Relaxed crystal structures

CrRuF8 (P-1), relaxed in r2SCAN+U:
{"group": "P-1", "cell": {"a": 5.381, "b": 4.871, "c": 5.331, "alpha": 90.04, "beta": 116.67, "gamma": 90.36}, "sites": [["Cr", "1a", 0, 0, 0], ["Ru", "1g", 0, 0.5, 0.5], ["F", "2i", 0.3294, 0.1486, 0.1173], ["F", "2i", 0.3469, 0.3537, 0.625], ["F", "2i", 0.8841, 0.3084, 0.1377], ["F", "2i", 0.8808, 0.1783, 0.6429]]}

Cr2F5 (Cmmm), relaxed in r2SCAN+U:
{"group": "Cmmm", "cell": {"a": 7.238, "b": 10.63, "c": 12.858}, "sites": [["Cr", "4k", 0, 0, 0.1052], ["Cr", "4e", 0.25, 0.25, 0], ["F", "16r", 0.1881, 0.1294, 0.105], ["F", "4i", 0, 0.3088, 0]]}

AlCrF5 (C2/c), relaxed in r2SCAN+U:
{"group": "C2/c", "cell": {"a": 7.614, "b": 7.377, "c": 6.992, "beta": 121.16}, "sites": [["Cr", "4c", 0.25, 0.25, 0], ["Al", "4d", 0.25, 0.25, 0.5], ["F", "4e", 0, 0.2104, 0.25], ["F", "8f", 0.1337, 0.2324, 0.6695], ["F", "8f", 0.2035, 0.4876, 0.4732]]}

ScCr2F7 (C2/m), relaxed in r2SCAN+U:
{"group": "C2/m", "cell": {"a": 13.532, "b": 7.7, "c": 5.911, "beta": 115.81}, "sites": [["Sc", "4e", 0.25, 0.25, 0], ["Cr", "8j", 0.0491, 0.2495, 0.2726], ["F", "8j", 0.9045, 0.2816, 0.2845], ["F", "8j", 0.1839, 0.2067, 0.2382], ["F", "4i", 0.027, 0, 0.278], ["F", "4i", 0.5695, 0, 0.2717], ["F", "4i", 0.7587, 0, 0.0885]]}

ScCr2F7 (C2/m), relaxed in r2SCAN+U:
{"group": "C2/m", "cell": {"a": 7.901, "b": 13.606, "c": 5.783, "beta": 109.58}, "sites": [["Sc", "2a", 0, 0, 0], ["Sc", "2b", 0, 0.5, 0], ["Cr", "8j", 0.0634, 0.2499, 0.2588], ["F", "8j", 0.0774, 0.1082, 0.253], ["F", "8j", 0.0466, 0.3915, 0.2525], ["F", "8j", 0.3226, 0.2575, 0.2961], ["F", "4i", 0.241, 0, 0.9633]]}
